Relaxed structures from a DFT study of WBr4 adsorbed on Si-terminated tetragonal WSi2(112)

They can include metastable forms and reference structures, such as a clean host or a free molecule. Learned potentials proposed many of the starting structures, and made any amorphous part.

A slab (Br4Si60W25), relaxed in rev-vdW-DF2 with the first 48 atoms held:
89
Lattice="12.8777 0 0 -3.2607 9.6582 0 0 0 25" pbc="T T F"
Si 3.079 3.092 6
Si 9.518 3.092 6
Si -0.154 6.311 6
Si 6.285 6.311 6
Si 3.051 9.531 6
Si 9.49 9.531 6
Si 5.51 2.3 6.67
Si 11.949 2.3 6.67
Si 2.276 5.519 6.67
Si 8.715 5.519 6.67
Si -0.957 8.739 6.67
Si 5.482 8.739 6.67
W 1.479 1.485 7.322
W 7.918 1.485 7.322
W 4.685 4.705 7.322
W 11.124 4.705 7.322
W 1.451 7.924 7.322
W 7.89 7.924 7.322
Si 3.887 0.671 7.973
Si 10.326 0.671 7.973
Si 0.654 3.89 7.973
Si 7.093 3.89 7.973
Si 3.86 7.109 7.973
Si 10.299 7.109 7.973
Si 3.085 3.098 8.643
Si 9.524 3.098 8.643
Si -0.148 6.317 8.643
Si 6.29 6.317 8.643
Si 3.057 9.537 8.643
Si 9.496 9.537 8.643
W 5.493 2.283 9.294
W 11.932 2.283 9.294
W 2.26 5.503 9.294
W 8.699 5.503 9.294
W -0.973 8.722 9.294
W 5.465 8.722 9.294
Si 1.462 1.468 9.946
Si 7.901 1.468 9.946
Si 4.668 4.688 9.946
Si 11.107 4.688 9.946
Si 1.435 7.907 9.946
Si 7.874 7.907 9.946
Si 3.893 0.676 10.616
Si 10.332 0.676 10.616
Si 0.66 3.896 10.616
Si 7.099 3.896 10.616
Si 3.866 7.115 10.616
Si 10.304 7.115 10.616
W -0.166 6.302 11.243
W 3.059 3.092 11.319
W 9.52 3.093 11.28
W 6.279 6.308 11.285
W 3.06 9.532 11.271
W 9.484 9.525 11.262
Si 5.505 2.304 11.878
Si 11.95 2.287 11.869
Si 2.256 5.521 11.905
Si 8.717 5.514 11.882
Si -0.946 8.714 11.863
Si 5.486 8.737 11.871
Si 1.448 1.449 12.718
Si 7.892 1.461 12.727
Si 11.099 4.71 12.749
Si 7.858 7.912 12.745
Si 4.653 4.691 12.778
Si 1.421 7.899 12.755
W 3.948 0.678 13.15
W 10.358 0.709 13.196
W 0.669 3.911 13.227
W 7.113 3.922 13.185
W 10.336 7.143 13.189
W 3.888 7.156 13.18
Si 9.431 3.104 13.876
Si -0.176 6.344 13.868
Si 6.222 6.309 13.91
Si 3.028 9.512 13.897
Si 9.424 9.554 13.878
Si 3.135 3.004 13.955
Si 5.627 2.268 14.393
Si 11.74 2.666 14.444
Si 8.597 5.771 14.385
Si 5.464 8.872 14.357
Si -1.109 9.063 14.359
Si 2.27 5.749 14.48
W 1.528 3.706 15.754
Br 1.933 1.356 16.601
Br 11.842 3.019 16.786
Br 0.848 5.95 16.881
Br 3.788 4.149 16.98

A slab (Br4Si60W25), relaxed in rev-vdW-DF2 with the first 48 atoms held:
89
Lattice="12.8777 0 0 -3.2607 9.6582 0 0 0 25" pbc="T T F"
Si 3.079 3.092 6
Si 9.518 3.092 6
Si -0.154 6.311 6
Si 6.285 6.311 6
Si 3.051 9.531 6
Si 9.49 9.531 6
Si 5.51 2.3 6.67
Si 11.949 2.3 6.67
Si 2.276 5.519 6.67
Si 8.715 5.519 6.67
Si -0.957 8.739 6.67
Si 5.482 8.739 6.67
W 1.479 1.485 7.322
W 7.918 1.485 7.322
W 4.685 4.705 7.322
W 11.124 4.705 7.322
W 1.451 7.924 7.322
W 7.89 7.924 7.322
Si 3.887 0.671 7.973
Si 10.326 0.671 7.973
Si 0.654 3.89 7.973
Si 7.093 3.89 7.973
Si 3.86 7.109 7.973
Si 10.299 7.109 7.973
Si 3.085 3.098 8.643
Si 9.524 3.098 8.643
Si -0.148 6.317 8.643
Si 6.29 6.317 8.643
Si 3.057 9.537 8.643
Si 9.496 9.537 8.643
W 5.493 2.283 9.294
W 11.932 2.283 9.294
W 2.26 5.503 9.294
W 8.699 5.503 9.294
W -0.973 8.722 9.294
W 5.465 8.722 9.294
Si 1.462 1.468 9.946
Si 7.901 1.468 9.946
Si 4.668 4.688 9.946
Si 11.107 4.688 9.946
Si 1.435 7.907 9.946
Si 7.874 7.907 9.946
Si 3.893 0.676 10.616
Si 10.332 0.676 10.616
Si 0.66 3.896 10.616
Si 7.099 3.896 10.616
Si 3.866 7.115 10.616
Si 10.304 7.115 10.616
W -0.166 6.301 11.242
W 3.06 3.092 11.321
W 9.52 3.093 11.28
W 6.279 6.308 11.284
W 3.06 9.531 11.271
W 9.484 9.525 11.262
Si 5.507 2.302 11.879
Si 11.951 2.286 11.869
Si 2.257 5.521 11.905
Si 8.717 5.513 11.882
Si -0.946 8.715 11.862
Si 5.486 8.737 11.871
Si 1.449 1.447 12.72
Si 7.893 1.46 12.73
Si 11.1 4.709 12.748
Si 7.86 7.912 12.746
Si 4.653 4.69 12.776
Si 1.422 7.896 12.757
W 3.948 0.675 13.15
W 10.358 0.708 13.195
W 0.669 3.912 13.228
W 7.113 3.922 13.184
W 10.336 7.142 13.188
W 3.89 7.154 13.179
Si 9.433 3.103 13.876
Si -0.175 6.343 13.867
Si 6.226 6.308 13.908
Si 3.03 9.51 13.898
Si 9.428 9.557 13.878
Si 3.134 2.999 13.957
Si 5.629 2.265 14.392
Si 11.742 2.663 14.444
Si 8.602 5.765 14.386
Si 5.473 8.862 14.357
Si -1.102 9.052 14.362
Si 2.276 5.744 14.48
W 1.529 3.704 15.755
Br 1.931 1.356 16.604
Br 11.838 3.017 16.785
Br 0.844 5.948 16.879
Br 3.783 4.152 16.988

A slab (Br4Si60W25), relaxed in rev-vdW-DF2 with the first 48 atoms held:
89
Lattice="12.8777 0 0 -3.2607 9.6582 0 0 0 25" pbc="T T F"
Si 3.079 3.092 6
Si 9.518 3.092 6
Si -0.154 6.311 6
Si 6.285 6.311 6
Si 3.051 9.531 6
Si 9.49 9.531 6
Si 5.51 2.3 6.67
Si 11.949 2.3 6.67
Si 2.276 5.519 6.67
Si 8.715 5.519 6.67
Si -0.957 8.739 6.67
Si 5.482 8.739 6.67
W 1.479 1.485 7.322
W 7.918 1.485 7.322
W 4.685 4.705 7.322
W 11.124 4.705 7.322
W 1.451 7.924 7.322
W 7.89 7.924 7.322
Si 3.887 0.671 7.973
Si 10.326 0.671 7.973
Si 0.654 3.89 7.973
Si 7.093 3.89 7.973
Si 3.86 7.109 7.973
Si 10.299 7.109 7.973
Si 3.085 3.098 8.643
Si 9.524 3.098 8.643
Si -0.148 6.317 8.643
Si 6.29 6.317 8.643
Si 3.057 9.537 8.643
Si 9.496 9.537 8.643
W 5.493 2.283 9.294
W 11.932 2.283 9.294
W 2.26 5.503 9.294
W 8.699 5.503 9.294
W -0.973 8.722 9.294
W 5.465 8.722 9.294
Si 1.462 1.468 9.946
Si 7.901 1.468 9.946
Si 4.668 4.688 9.946
Si 11.107 4.688 9.946
Si 1.435 7.907 9.946
Si 7.874 7.907 9.946
Si 3.893 0.676 10.616
Si 10.332 0.676 10.616
Si 0.66 3.896 10.616
Si 7.099 3.896 10.616
Si 3.866 7.115 10.616
Si 10.304 7.115 10.616
W 6.282 6.303 11.249
W 3.074 3.101 11.275
W 9.51 3.087 11.278
W -0.16 6.306 11.27
W 3.055 9.51 11.316
W 9.491 9.527 11.268
Si 5.514 2.299 11.877
Si 11.945 2.308 11.87
Si 2.259 5.524 11.866
Si 8.709 5.522 11.878
Si -0.977 8.744 11.867
Si 5.485 8.72 11.907
Si 4.679 4.694 12.719
Si 1.417 7.896 12.719
Si 7.882 7.898 12.745
Si 1.455 1.444 12.755
Si 7.907 1.456 12.778
Si 11.107 4.666 12.761
W 3.91 0.725 13.156
W 10.371 0.698 13.17
W 0.689 3.926 13.193
W 7.114 3.924 13.18
W 3.881 7.118 13.23
W 10.327 7.138 13.189
Si 3.08 3.038 13.867
Si 9.525 3.024 13.905
Si -0.136 6.249 13.888
Si 6.316 6.29 13.869
Si 9.493 9.466 13.901
Si 2.988 9.559 13.95
Si -0.698 2.183 14.347
Si 5.583 2.335 14.388
Si 2.583 5.349 14.438
Si 8.934 5.403 14.382
Si -0.655 8.598 14.361
Si 5.734 8.725 14.469
W 3.725 7.994 15.787
Br 1.408 8.464 16.635
Br 2.919 5.415 16.769
Br 7.475 0.632 16.927
Br 5.868 7.237 16.982

A slab (Br4Si60W25), relaxed in rev-vdW-DF2 with the first 48 atoms held:
89
Lattice="12.8777 0 0 -3.2607 9.6582 0 0 0 25" pbc="T T F"
Si 3.079 3.092 6
Si 9.518 3.092 6
Si -0.154 6.311 6
Si 6.285 6.311 6
Si 3.051 9.531 6
Si 9.49 9.531 6
Si 5.51 2.3 6.67
Si 11.949 2.3 6.67
Si 2.276 5.519 6.67
Si 8.715 5.519 6.67
Si -0.957 8.739 6.67
Si 5.482 8.739 6.67
W 1.479 1.485 7.322
W 7.918 1.485 7.322
W 4.685 4.705 7.322
W 11.124 4.705 7.322
W 1.451 7.924 7.322
W 7.89 7.924 7.322
Si 3.887 0.671 7.973
Si 10.326 0.671 7.973
Si 0.654 3.89 7.973
Si 7.093 3.89 7.973
Si 3.86 7.109 7.973
Si 10.299 7.109 7.973
Si 3.085 3.098 8.643
Si 9.524 3.098 8.643
Si -0.148 6.317 8.643
Si 6.29 6.317 8.643
Si 3.057 9.537 8.643
Si 9.496 9.537 8.643
W 5.493 2.283 9.294
W 11.932 2.283 9.294
W 2.26 5.503 9.294
W 8.699 5.503 9.294
W -0.973 8.722 9.294
W 5.465 8.722 9.294
Si 1.462 1.468 9.946
Si 7.901 1.468 9.946
Si 4.668 4.688 9.946
Si 11.107 4.688 9.946
Si 1.435 7.907 9.946
Si 7.874 7.907 9.946
Si 3.893 0.676 10.616
Si 10.332 0.676 10.616
Si 0.66 3.896 10.616
Si 7.099 3.896 10.616
Si 3.866 7.115 10.616
Si 10.304 7.115 10.616
W 3.04 9.521 11.244
W 3.073 3.086 11.263
W 9.525 3.093 11.271
W -0.152 6.313 11.28
W 6.265 6.312 11.32
W 9.485 9.527 11.285
Si 5.52 2.277 11.863
Si 11.953 2.299 11.871
Si 2.279 5.506 11.869
Si 8.711 5.522 11.879
Si -0.956 8.733 11.882
Si 5.463 8.74 11.905
Si 1.448 1.473 12.747
Si 4.654 4.667 12.721
Si 11.098 4.68 12.729
Si 1.428 7.929 12.748
Si 7.888 1.461 12.752
Si 7.858 7.911 12.778
W 3.924 0.703 13.188
W 10.355 0.718 13.178
W 0.685 3.928 13.195
W 7.152 3.897 13.151
W 3.874 7.13 13.227
W 10.318 7.142 13.185
Si 3.016 3.118 13.88
Si 9.496 3.073 13.897
Si -0.24 6.322 13.876
Si 9.429 9.528 13.909
Si 3.032 9.563 13.868
Si 6.337 6.224 13.955
Si 11.935 2.427 14.357
Si 5.367 2.606 14.361
Si 8.832 5.487 14.393
Si 2.071 5.88 14.441
Si -1.07 8.984 14.386
Si 5.478 8.97 14.476
W 4.737 6.938 15.76
Br 5.154 4.599 16.61
Br 2.167 6.229 16.781
Br 4.034 9.164 16.895
Br 6.999 7.399 16.973

A slab (Br4Si60W25, net moment 0.4 μB), relaxed in rev-vdW-DF2 with the first 48 atoms held:
89
Lattice="12.8777 0 0 -3.2607 9.6582 0 0 0 25" pbc="T T F"
Si 3.079 3.092 6
Si 9.518 3.092 6
Si -0.154 6.311 6
Si 6.285 6.311 6
Si 3.051 9.531 6
Si 9.49 9.531 6
Si 5.51 2.3 6.67
Si 11.949 2.3 6.67
Si 2.276 5.519 6.67
Si 8.715 5.519 6.67
Si -0.957 8.739 6.67
Si 5.482 8.739 6.67
W 1.479 1.485 7.322
W 7.918 1.485 7.322
W 4.685 4.705 7.322
W 11.124 4.705 7.322
W 1.451 7.924 7.322
W 7.89 7.924 7.322
Si 3.887 0.671 7.973
Si 10.326 0.671 7.973
Si 0.654 3.89 7.973
Si 7.093 3.89 7.973
Si 3.86 7.109 7.973
Si 10.299 7.109 7.973
Si 3.085 3.098 8.643
Si 9.524 3.098 8.643
Si -0.148 6.317 8.643
Si 6.29 6.317 8.643
Si 3.057 9.537 8.643
Si 9.496 9.537 8.643
W 5.493 2.283 9.294
W 11.932 2.283 9.294
W 2.26 5.503 9.294
W 8.699 5.503 9.294
W -0.973 8.722 9.294
W 5.465 8.722 9.294
Si 1.462 1.468 9.946
Si 7.901 1.468 9.946
Si 4.668 4.688 9.946
Si 11.107 4.688 9.946
Si 1.435 7.907 9.946
Si 7.874 7.907 9.946
Si 3.893 0.676 10.616
Si 10.332 0.676 10.616
Si 0.66 3.896 10.616
Si 7.099 3.896 10.616
Si 3.866 7.115 10.616
Si 10.304 7.115 10.616
W 3.076 3.079 11.27
W 9.51 3.088 11.258
W -0.146 6.316 11.312
W 6.281 6.31 11.268
W 3.048 9.534 11.272
W 9.483 9.536 11.288
Si 5.501 2.284 11.873
Si 11.958 2.284 11.863
Si 2.267 5.513 11.898
Si 8.697 5.509 11.873
Si -0.962 8.739 11.874
Si 5.492 8.746 11.871
Si 7.872 1.459 12.745
Si 4.659 4.683 12.709
Si 11.057 4.683 12.717
Si 1.457 7.929 12.708
Si 1.44 1.493 12.77
Si 7.85 7.919 12.761
W 3.908 7.143 13.146
W 10.308 7.134 13.145
W 3.903 0.687 13.202
W 10.361 0.716 13.213
W 0.69 3.916 13.183
W 7.108 3.922 13.19
Si 9.413 3.091 13.845
Si 3.018 3.081 13.917
Si -0.29 6.274 13.918
Si 6.215 6.314 13.889
Si 2.986 9.504 13.907
Si 9.447 9.532 13.92
Si 5.425 2.463 14.356
Si 11.745 2.72 14.407
Si 2.439 5.537 14.404
Si 8.586 5.79 14.372
Si -1.082 8.881 14.433
Si 5.379 8.935 14.351
W 0.668 5.529 16.06
Br 11.475 3.926 16.598
Br -0.952 7.617 16.697
Br 1.953 3.519 16.919
Br 2.279 7.063 17.174
